Relaxed structures: amorphous Ge25Se60Te15

A learned potential made each cell by melting and quenching, and DFT then relaxed it at 0 K.

A cell of the glass, with its volume free (Ge25Se60Te15), relaxed in r2SCAN+rVV10:
100
Lattice="14.5882 0 0 0 14.5882 0 0 0 14.5882" pbc="T T T"
Se 3.397 4.024 0.3
Se 9.941 11.298 0.721
Se 5.789 11.349 0.797
Se 1.192 12.625 0.834
Se 12.593 0.338 0.992
Ge 2.186 8.72 1.031
Ge 7.853 10.199 1.031
Ge 11.328 9.38 1.147
Te 4.216 0.647 1.19
Te 12.547 4.302 1.242
Se 4.655 7.843 1.351
Se 7.009 5.08 1.532
Se 1.084 6.735 1.739
Se 13.497 10.269 1.664
Ge 4.664 5.378 1.776
Ge 0.02 14.315 2.051
Se 1.295 1.66 2.545
Se 10.36 7.655 2.492
Se 7.394 1.714 2.924
Se 2.228 10.152 2.951
Se 7.606 9.571 3.333
Se 9.173 13.253 3.353
Te 14.236 3.32 3.558
Ge 7.499 3.971 3.587
Ge 13.229 11.233 3.806
Se 5.426 12.641 3.926
Te 3.894 4.309 3.997
Se 9.698 4.714 4.003
Se 13.444 7.322 4.103
Se 13.821 13.472 4.159
Ge 7.599 11.746 4.267
Ge 11.345 8.285 4.57
Te 3.708 8.986 4.625
Ge 8.471 0.533 4.673
Se 11.209 10.657 4.877
Se 10.612 1.227 5.418
Se 6.023 4.607 5.351
Se 3.302 0.453 5.486
Se 2.265 7.142 5.677
Ge 0.117 8.034 5.949
Ge 10.223 3.497 6.002
Se 14.347 10.48 6.013
Ge 5.26 13.8 5.958
Se 12.468 4.204 6.419
Se 10.252 7.567 6.548
Se 8.384 11.467 6.478
Se 7.158 0.46 6.645
Te 6.258 7.984 6.611
Se 1.894 11.406 6.564
Se 1.351 3.098 7.164
Se 13.552 14.105 7.188
Ge 6.503 10.457 7.485
Ge 11.952 6.217 7.564
Se 4.727 12.138 7.637
Ge 2.888 1.361 7.651
Se 8.75 3.946 7.743
Se 14.093 7.173 8.046
Ge 0.777 12.924 8.112
Se 4.863 2.372 8.479
Se 6.266 6.812 8.835
Se 3.946 6.367 9.254
Se 2.321 14.317 9.28
Te 12.873 0.588 9.481
Te 1.438 4.062 9.562
Ge 11.586 9.445 9.56
Se 6.988 10.256 9.756
Se 14.568 11.49 9.839
Se 10.568 11.695 9.756
Te 9.376 2.121 9.904
Te 10.915 5.85 10.05
Te 6.578 12.832 10.065
Se 9.599 8.036 10.204
Se 13.641 3.83 10.307
Ge 12.586 12.734 10.398
Te 5.241 1.435 10.875
Te 7.233 3.304 11.097
Se 13.197 6.459 11.174
Ge 3.935 6.9 11.566
Te 12.932 9.034 12.018
Se 12.268 1.724 12.168
Se 1.707 6.263 12.163
Se 4.585 9.123 12.167
Se 7.886 12.532 12.269
Se 3.838 12.857 12.495
Se 1.07 0.73 12.745
Te 9.916 0.835 12.673
Se 5.71 5.787 12.717
Se 12.606 12.538 12.779
Ge 13.477 0.056 13.413
Ge 5.97 12.903 13.583
Se 10.473 4.677 13.747
Ge 5.777 7.896 13.767
Se 1.504 9.77 13.797
Se 11.783 7.852 13.981
Se 14.31 3.88 14.1
Se 8.049 8.379 14.113
Ge 2.573 14.057 14.12
Se 6.251 0.573 14.251
Se 9.306 2.785 14.328
Ge 1.519 5.405 14.428

A cell of the glass, with its volume free (Ge25Se60Te15), relaxed in r2SCAN+rVV10:
100
Lattice="14.655 0 0 0 14.655 0 0 0 14.655" pbc="T T T"
Se 9.013 8.149 0.217
Te 3.782 4.218 0.349
Se 1.581 2.956 0.451
Se 5.283 7.868 0.481
Ge 10.437 6.278 0.606
Ge 9.315 14.313 0.691
Se 12.637 7.143 0.752
Se 10.185 1.907 1.023
Te 6.69 14.581 1.218
Se 1.595 7.616 1.443
Se 7.287 4.82 1.502
Ge 7.288 7.216 1.537
Se 13.909 0.833 1.888
Se 6.555 12.226 2.048
Ge 3.749 7.838 2.317
Se 2.847 0.225 2.398
Se 0.931 11.568 2.378
Ge 11.592 0.807 2.545
Se 3.062 12.487 2.517
Se 10.635 13.313 2.555
Se 10.338 5.205 2.759
Se 14.437 4.663 2.934
Ge 12.508 6.124 2.882
Se 7.929 8.332 3.524
Ge 13.997 2.347 3.682
Se 4.259 9.645 3.794
Se 3.755 6.082 3.947
Te 4.709 0.787 3.991
Se 13.345 7.683 4.494
Se 11.869 2.038 4.621
Te 7.32 12.301 4.591
Se 8.524 14.494 4.685
Se 1.429 2.721 4.881
Te 12.271 10.878 5.006
Se 7.029 7.147 5.308
Ge 4.739 7.854 5.254
Ge 0.625 5.265 5.379
Se 0.296 13.947 5.65
Se 1.106 9.473 6.083
Se 10.075 6.323 6.244
Se 11.258 12.918 6.162
Se 3.8 14.534 6.199
Ge 12.391 6.725 6.513
Ge 1.721 0.952 6.57
Se 13.301 4.568 6.694
Te 7.344 0.701 6.849
Te 4.453 3.743 6.762
Se 6.992 3.25 6.928
Ge 13.656 10.093 7.06
Ge 13.229 13.603 7.249
Se 4.459 8.461 7.511
Se 9.033 9.668 7.591
Se 10.222 1.012 7.924
Ge 2.125 8.472 7.968
Ge 9.123 7.411 8.158
Te 10.037 3.458 8.349
Se 12.798 8.235 8.301
Se 12.789 0.904 8.476
Se 7.028 6.303 8.511
Se 1.504 1.984 8.738
Se 1.545 6.266 8.725
Se 13.964 11.81 8.657
Se 4.172 12.085 8.794
Ge 3.821 2.691 9.045
Se 7.919 12.685 9.16
Se 5.45 1.046 9.607
Ge 8.825 10.554 9.803
Se 1.718 9.65 9.978
Se 2.562 13.068 10.187
Se 10.058 6.879 10.286
Ge 6.032 11.814 10.305
Se 8.606 3.245 10.532
Ge 8.073 5.558 10.509
Se 4.161 4.364 10.72
Se 12.886 4.919 10.836
Ge 1.175 7.47 10.751
Se 6.846 9.669 10.872
Te 10.925 10.632 11.174
Te 13.095 14.11 11.181
Ge 4.173 14.492 11.19
Te 0.022 3.361 11.778
Te 13.46 7.226 11.78
Se 9.477 0.234 11.858
Te 11.7 1.611 12.013
Se 5.691 13.062 12.29
Se 6.728 6.201 12.392
Se 2.722 6.911 12.474
Se 3.174 1.204 12.819
Ge 4.582 3.126 12.756
Se 6.888 2.453 13.171
Te 9.895 12.732 13.176
Se 10.116 4.752 13.442
Se 14.59 9.814 13.496
Ge 7.751 4.59 13.808
Te 13.066 13.158 13.826
Ge 1.947 8.605 13.938
Se 1.049 13.637 13.862
Se 14.548 4.296 14.188
Se 3.414 10.452 14.231
Ge 1.302 11.476 14.645

A cell of the glass, with its volume free (Ge25Se60Te15), relaxed in r2SCAN+rVV10:
100
Lattice="14.9338 0 0 0 14.9338 0 0 0 14.9338" pbc="T T T"
Se 12.198 0.465 0.006
Se 7.643 7.598 0.065
Te 9.505 3.047 0.153
Se 13.453 12.046 0.43
Se 3.576 8.129 0.632
Se 3.479 1.72 0.68
Ge 5.543 6.771 0.819
Ge 10.453 10.317 1.048
Se 9.815 12.621 1.062
Ge 3.064 14.347 1.075
Se 12.779 10.08 1.536
Se 1.419 10.419 2.13
Se 0.938 14.401 2.072
Ge 0.861 4.587 2.158
Se 4.909 13.353 2.185
Se 14.423 2.688 2.503
Se 9.149 9.23 2.751
Ge 3.891 2.432 2.921
Se 3.066 4.66 3.007
Se 5.363 10.219 2.977
Se 6.123 6.22 3.068
Se 14.856 6.529 3.123
Ge 0.843 12.386 3.305
Se 11.839 0.546 3.355
Se 6.21 2.705 3.365
Ge 3.111 10.273 3.799
Se 10.029 3.601 3.922
Ge 5.381 8.165 4.18
Se 9.506 11.093 4.221
Se 13.535 12.325 4.157
Se 8.285 14.788 4.524
Ge 10.107 1.357 4.741
Se 2.952 1.31 4.814
Te 12.863 8.75 4.915
Se 3.14 8.202 4.962
Se 2.439 12.191 5.06
Ge 6.518 1.275 5.242
Te 13.445 14.635 5.172
Ge 14.419 5.612 5.291
Se 4.662 14.745 5.369
Se 0.349 3.374 5.543
Se 8.656 4.65 5.539
Te 11.955 6.316 5.808
Se 7.04 8.089 5.874
Se 4.191 4.893 6.046
Te 10.46 10.294 6.469
Te 14.845 9.666 6.615
Ge 1.991 4.542 6.918
Se 10.736 1.612 7.009
Se 4.973 11.255 7.004
Se 0.746 6.566 7.065
Ge 8.927 3.105 7.367
Se 6.795 2.062 7.51
Ge 5.864 9.136 7.622
Se 1.374 0.017 7.71
Se 13.791 11.605 7.871
Se 8.914 11.522 8.137
Te 5.229 5.415 8.336
Se 4.203 7.745 8.672
Se 12.936 14.728 9.084
Ge 7.527 9.927 9.19
Ge 4.726 12.051 9.247
Ge 0.01 0.972 9.405
Se 14.639 3.309 9.428
Te 2.23 3.822 9.394
Se 4.86 14.427 9.381
Te 9.449 4.46 9.534
Ge 2.528 14.133 9.648
Se 0.406 8.781 9.888
Ge 13.754 10.565 10
Se 2.486 11.795 9.998
Se 8.619 8.109 10.245
Se 11.596 9.706 10.488
Te 9.383 14.204 10.595
Se 6.225 11.1 10.797
Te 11.487 0.956 10.924
Se 7.937 3.32 11.224
Se 1.371 0.43 11.304
Te 6.522 6.996 11.278
Se 14.186 12.344 11.527
Se 2.346 6.627 12.004
Se 9.81 12.22 12.129
Ge 0.474 8.081 12.156
Ge 12.236 9.229 12.743
Se 9.188 1.929 12.756
Se 13.308 7.103 12.81
Te 8.054 5.803 13.23
Ge 13.977 10.887 13.369
Se 1.089 9.737 13.706
Se 10.1 9.262 13.837
Se 3.29 13.239 13.905
Ge 8.422 12.578 14.048
Se 7.07 14.526 14.043
Ge 2.805 6.258 14.309
Se 4.792 4.957 14.373
Se 6.669 10.956 14.393
Te 11.656 4.59 14.807
Se 0.792 5.115 14.779
Ge 5.47 12.943 14.831
Te 13.63 2.369 14.901

A cell of the glass, with its volume free (Ge25Se60Te15), relaxed in r2SCAN+rVV10:
100
Lattice="14.8608 0 0 0 14.8608 0 0 0 14.8608" pbc="T T T"
Te 11.205 10.004 0.145
Se 14.427 0.737 0.19
Se 1.545 10.224 0.879
Te 3.548 3.105 1.022
Ge 13.729 13.548 1.147
Te 14.261 4.705 1.153
Te 9.377 8.502 1.439
Ge 3.835 10.164 1.5
Se 11.401 13.749 1.695
Te 1.956 5.258 1.85
Se 4.164 8.021 2.451
Se 5.312 3.416 2.888
Ge 0.516 10.84 2.939
Se 0.307 13.215 2.994
Se 4.432 11.81 3.123
Se 7.442 14.815 3.078
Se 10.625 2.306 3.201
Se 13.11 10.196 3.177
Se 6.328 8.309 3.33
Se 9.527 9.276 3.873
Te 8.395 11.56 3.929
Ge 5.901 1.47 4.129
Ge 6.061 10.488 4.283
Se 9.712 5.806 4.382
Te 13.344 7.962 4.368
Ge 9 1.097 4.482
Se 1.784 2.907 4.647
Se 13.407 4.667 4.614
Ge 11.132 3.966 4.84
Se 1.888 10.254 4.764
Se 4.178 0.029 4.896
Se 13.64 0.875 5.11
Se 7.437 2.408 5.701
Ge 14.574 2.942 5.809
Ge 0.6 8.54 5.768
Se 10.146 14.323 5.796
Ge 3.029 1.646 6.211
Se 1.71 6.484 6.176
Se 13.155 11.961 6.261
Se 5.087 10.526 6.473
Ge 11.795 0.97 6.576
Te 8.684 5.975 6.771
Se 10.83 3.115 7.043
Se 8.472 8.482 7.169
Se 4.482 3.17 7.31
Se 1.436 13.425 7.252
Se 5.028 6.556 7.37
Ge 6.1 8.684 7.577
Se 0.607 9.284 8.045
Ge 13.411 10.402 8.049
Ge 14.023 13.378 7.952
Se 2.093 0.618 8.141
Te 14.809 6.142 8.115
Se 11.583 8.902 8.084
Se 8.355 11.931 8.052
Te 0.057 3.436 8.339
Se 5.454 14.327 8.371
Se 12.762 0.397 8.685
Ge 5.468 1.757 8.986
Se 6.515 5.685 9.004
Se 7.7 2.53 9.255
Te 10.553 12.47 9.291
Ge 7.433 13.625 9.416
Se 8.961 0.564 9.756
Se 5.641 9.328 9.828
Se 13.835 11.928 9.868
Te 11.632 5.751 10.038
Ge 10.82 10.022 10.1
Se 3.169 6.189 10.459
Ge 5.345 7.103 10.603
Se 4.233 2.145 10.988
Se 9.106 8.73 11.119
Se 3.439 13.2 11.201
Se 0.377 0.056 11.461
Se 7.224 12.489 11.509
Se 12.59 9.483 11.625
Ge 11.118 7.614 11.785
Se 14.686 6.659 12.138
Se 9.126 3.381 12.278
Ge 11.222 4.487 12.276
Ge 5.427 13.788 12.279
Se 5.903 1.293 12.379
Se 11.48 14.792 12.51
Se 13.017 3.016 12.695
Ge 2.977 5.718 12.781
Se 6.115 7.312 12.825
Se 1.862 3.602 13.014
Ge 13.702 14.37 13.113
Te 2.24 14.184 13.254
Ge 14.593 4.635 13.427
Se 1.513 7.438 13.587
Se 9.658 11.545 13.692
Se 5.087 5.405 13.84
Se 11.096 6.367 13.795
Se 13.828 12.161 14.071
Se 8.42 0.164 14.429
Se 5.119 10.639 14.411
Ge 10.425 13.709 14.36
Te 9.098 2.581 14.708
Te 5.014 13.193 14.788

A cell of the glass, with its volume free (Ge25Se60Te15), relaxed in r2SCAN+rVV10:
100
Lattice="14.6399 0 0 0 14.6399 0 0 0 14.6399" pbc="T T T"
Se 12.368 0.724 0.327
Te 8.319 1.093 0.497
Se 9.332 3.436 0.489
Se 9.007 8.11 0.626
Ge 0.535 12.214 0.669
Se 1.778 14.278 0.739
Se 1.841 10.32 0.854
Se 10.814 11.775 0.874
Ge 3.881 4.929 1.026
Te 12.876 8.748 1.15
Te 7.442 10.175 1.057
Ge 5.98 1.979 1.312
Se 14.407 6.764 1.606
Ge 3.91 13.679 1.652
Se 11.283 3.532 1.833
Se 6.068 4.305 1.797
Se 2.256 3.62 2.15
Se 3.679 6.918 2.3
Se 13.347 12.197 2.342
Ge 12.71 14.519 2.515
Se 9.224 7.223 2.737
Se 3.873 11.583 2.84
Se 4.93 0.699 3.058
Ge 11.305 8.368 3.218
Se 14.558 1.084 3.396
Se 7.599 12.677 3.644
Se 10.633 0.033 3.693
Ge 10.558 2.418 3.791
Ge 2.849 5.243 3.806
Ge 14.524 7.231 3.926
Se 8.327 3.137 4.279
Te 11.065 10.626 4.54
Se 0.51 9.435 4.586
Se 12.306 6.798 4.665
Se 4.451 8.559 4.823
Te 5.341 12.339 4.84
Te 8.39 10.559 4.968
Se 0.952 5.552 5.157
Ge 13.614 1.334 5.531
Se 12.045 3.126 5.481
Se 4.425 4.669 5.51
Ge 2.465 9.284 5.942
Se 13.219 13.739 6.244
Se 2.473 11.644 6.37
Te 8.156 2.047 6.526
Ge 4.423 6.848 6.479
Se 0.676 2.28 6.85
Te 10.438 5.431 7.07
Te 9.458 8.044 7.578
Se 5.835 10.116 7.727
Se 6.379 6.53 7.803
Se 2.568 7.713 7.756
Se 11.784 8.97 8.006
Se 5.683 13.755 7.993
Se 9.494 13.752 8.018
Ge 11.883 14.07 8.162
Se 8.81 3.917 8.261
Se 11.701 1.689 8.807
Ge 13.982 2.359 8.832
Se 5.485 2.699 8.824
Se 2.406 11.67 8.777
Ge 4.783 11.785 9.032
Se 14.069 4.778 9.199
Se 9.097 11.76 9.245
Ge 6.034 8.369 9.309
Se 12.893 12.45 9.554
Ge 5.516 0.557 9.851
Te 2.274 4.576 9.973
Te 0.188 8.878 10.023
Se 0.557 1.048 10.247
Ge 12.289 8.556 10.309
Ge 10.928 11.927 10.747
Se 7.878 8.765 10.786
Se 4.389 7.817 10.94
Te 4.774 3.69 11.106
Se 7.077 4.989 11.113
Se 11.176 6.582 11.105
Se 3.561 0.279 11.215
Ge 12.969 5.071 11.355
Te 5.276 11.489 11.514
Se 7.138 0.556 11.62
Se 11.17 9.927 11.943
Te 2.535 11.823 11.944
Se 12.105 3.086 12.139
Se 10.45 13.728 12.264
Ge 13.905 1.361 12.363
Ge 6.272 8.044 12.407
Ge 1.552 4.57 12.524
Te 1.346 9.429 12.698
Se 14.478 6.159 12.849
Ge 5.199 0.226 12.956
Se 7.109 5.941 13.215
Se 13.975 12.159 13.214
Se 3.621 5.552 13.359
Se 1.104 2.562 13.587
Ge 12.006 13.228 13.991
Se 8.746 11.735 14.082
Se 4.375 2.01 14.219
Se 5.448 9.345 14.289
Se 5.49 13.138 14.557

A cell of the glass, with its volume free (Ge25Se60Te15), relaxed in r2SCAN+rVV10:
100
Lattice="14.7128 0 0 0 14.7128 0 0 0 14.7128" pbc="T T T"
Se 5.437 14.585 0.124
Se 13.087 0.384 0.216
Se 0.331 10.223 0.409
Ge 3.496 13.253 0.425
Se 1.565 14.621 0.437
Se 3.624 8.597 0.58
Se 11.383 11.596 0.644
Ge 13.87 8.265 1.114
Ge 9.9 13.42 1.065
Se 6.913 7.435 1.293
Te 12.054 3.939 1.413
Ge 2.71 6.576 1.359
Se 6.552 3.193 1.526
Ge 4.34 4.022 1.757
Se 7.758 12.554 1.761
Te 9.165 6.245 1.889
Ge 2.223 10.039 1.863
Se 0.425 6.439 2.022
Ge 5.399 1.189 2.1
Ge 12.319 1.459 2.172
Se 3.592 11.926 2.395
Se 3.294 2.088 2.673
Se 10.282 0.35 2.772
Se 12.231 8.528 2.83
Te 8.47 10.376 2.919
Ge 11.917 10.891 2.862
Se 4.057 5.867 3.203
Se 13.975 11.976 3.304
Se 14.238 1.182 3.56
Se 1.421 9.001 3.857
Se 6.358 14.675 3.878
Se 9.141 6.02 4.372
Se 10.214 11.455 4.421
Se 12.773 4.523 4.941
Se 4.594 10.519 5.206
Se 1.841 4.448 5.347
Te 11.033 2.751 5.55
Se 10.211 7.893 5.505
Ge 13 1.06 5.561
Ge 13.851 12.032 5.646
Ge 5.304 0.951 5.746
Ge 2.293 10.27 5.652
Se 2.966 0.68 6.014
Se 12.087 13.654 6.006
Se 5.488 3.307 6.158
Se 6.598 7.062 6.163
Se 1.375 12.412 6.314
Ge 14.538 3.994 6.515
Ge 3.18 2.97 6.663
Se 12.991 10.197 6.897
Te 8.741 14.275 6.905
Ge 8.389 8.395 6.964
Se 7.65 10.688 6.953
Se 1.8 8.564 7.229
Se 14.417 1.767 7.348
Ge 5.398 10.039 7.372
Se 6.227 14.17 7.353
Se 5.329 7.745 8.054
Se 9.793 4.99 8.221
Se 14.546 5.618 8.225
Se 4.127 11.466 8.824
Se 2.667 2.819 9.003
Se 7.556 4.882 8.985
Se 13.084 13.46 8.991
Ge 2.479 9.767 9.139
Ge 13.42 11.091 9.091
Se 8.698 8.495 9.341
Ge 10.295 6.817 9.729
Te 9.276 13.982 9.705
Te 12.91 4.641 9.902
Te 6.481 1.746 9.957
Se 12.407 7.88 10.159
Te 4.276 4.256 10.309
Se 11.715 10.17 10.448
Se 0.651 10.545 10.401
Te 7.241 12.443 10.427
Se 2.462 6.229 10.56
Te 3.804 8.356 10.874
Ge 13.68 14.207 11.141
Te 5.227 14.385 11.138
Se 1.209 0.294 11.248
Se 12.102 1.313 11.348
Ge 7.983 4.709 11.361
Se 10.133 5.539 11.798
Se 7.797 2.461 12.083
Te 14.414 4.271 12.204
Se 6.284 5.781 12.652
Te 0.357 6.872 12.702
Se 13.761 12.55 12.825
Se 9.493 8.313 13.009
Se 6.236 9.805 13.009
Se 3.083 12.017 13.137
Ge 1.22 13.518 13.085
Ge 11.31 1.117 13.579
Ge 7.267 7.735 13.632
Se 9.555 14.223 13.551
Se 12.825 7.6 13.832
Te 8.555 10.567 13.923
Se 10.315 3.116 14.454
Se 3.21 4.839 14.534
